Relaxed crystal structures

GdRhBiH2 (P63/mmc), relaxed in r2SCAN:
{"group": "P6_3/mmc", "cell": {"a": 4.562, "c": 8.484}, "sites": [["Gd", "2a", 0, 0, 0], ["Rh", "2c", "1/3", "2/3", 0.25], ["Bi", "2d", "1/3", "2/3", 0.75], ["H", "4f", "1/3", "2/3", 0.0506]]}

GdOs2 (P63/mmc), relaxed in r2SCAN:
{"group": "P6_3/mmc", "cell": {"a": 5.29, "c": 8.959}, "sites": [["Gd", "4f", "1/3", "2/3", 0.0658], ["Os", "2a", 0, 0, 0], ["Os", "6h", 0.8294, 0.6588, 0.25]]}

GdRe2 (P63/mmc), relaxed in r2SCAN:
{"group": "P6_3/mmc", "cell": {"a": 5.422, "c": 8.842}, "sites": [["Gd", "4f", "1/3", "2/3", 0.062], ["Re", "2a", 0, 0, 0], ["Re", "6h", 0.8296, 0.6592, 0.25]]}

GdOs3BeB (P63/mmc), relaxed in r2SCAN:
{"group": "P6_3/mmc", "cell": {"a": 5.511, "c": 6.323}, "sites": [["Gd", "2b", 0, 0, 0.25], ["B", "2c", "1/3", "2/3", 0.25], ["Be", "2d", "1/3", "2/3", 0.75], ["Os", "6g", 0.5, 0, 0]]}

GdCoIr4 (P63/mmc), relaxed in r2SCAN:
{"group": "P6_3/mmc", "cell": {"a": 5.249, "c": 8.44}, "sites": [["Gd", "2b", 0, 0, 0.25], ["Co", "2c", "1/3", "2/3", 0.25], ["Ir", "2d", "1/3", "2/3", 0.75], ["Ir", "6g", 0.5, 0, 0]]}

GdIr3BeB (P63/mmc), relaxed in r2SCAN:
{"group": "P6_3/mmc", "cell": {"a": 5.586, "c": 6.097}, "sites": [["Gd", "2b", 0, 0, 0.25], ["B", "2c", "1/3", "2/3", 0.25], ["Be", "2d", "1/3", "2/3", 0.75], ["Ir", "6g", 0.5, 0, 0]]}

GdTa2BeB5 (P63/mmc), relaxed in r2SCAN:
{"group": "P6_3/mmc", "cell": {"a": 3.175, "c": 21.197}, "sites": [["Gd", "2a", 0, 0, 0], ["Ta", "4e", 0, 0, 0.1731], ["B", "4f", "1/3", "2/3", 0.0957], ["B", "4f", "1/3", "2/3", 0.9043], ["B", "2c", "1/3", "2/3", 0.25], ["Be", "2d", "1/3", "2/3", 0.75]]}

GdTa2B6 (P63/mmc), relaxed in r2SCAN:
{"group": "P6_3/mmc", "cell": {"a": 3.098, "c": 22.713}, "sites": [["Gd", "2c", "1/3", "2/3", 0.25], ["Ta", "4f", "1/3", "2/3", 0.0865], ["B", "4e", 0, 0, 0.1579], ["B", "4f", "1/3", "2/3", 0.8402], ["B", "4f", "1/3", "2/3", 0.9873]]}

GdIr3B2 (P6/mmm), relaxed in r2SCAN:
{"group": "P6/mmm", "cell": {"a": 5.606, "c": 2.952}, "sites": [["Gd", "1a", 0, 0, 0], ["Ir", "3g", 0.5, 0, 0.5], ["B", "2c", "1/3", "2/3", 0]]}

GdW2BeB5 (P63/mmc), relaxed in r2SCAN:
{"group": "P6_3/mmc", "cell": {"a": 3.16, "c": 20.543}, "sites": [["Gd", "2a", 0, 0, 0], ["W", "4e", 0, 0, 0.1754], ["B", "4f", "1/3", "2/3", 0.0977], ["B", "4f", "1/3", "2/3", 0.903], ["B", "2c", "1/3", "2/3", 0.25], ["Be", "2d", "1/3", "2/3", 0.75]]}
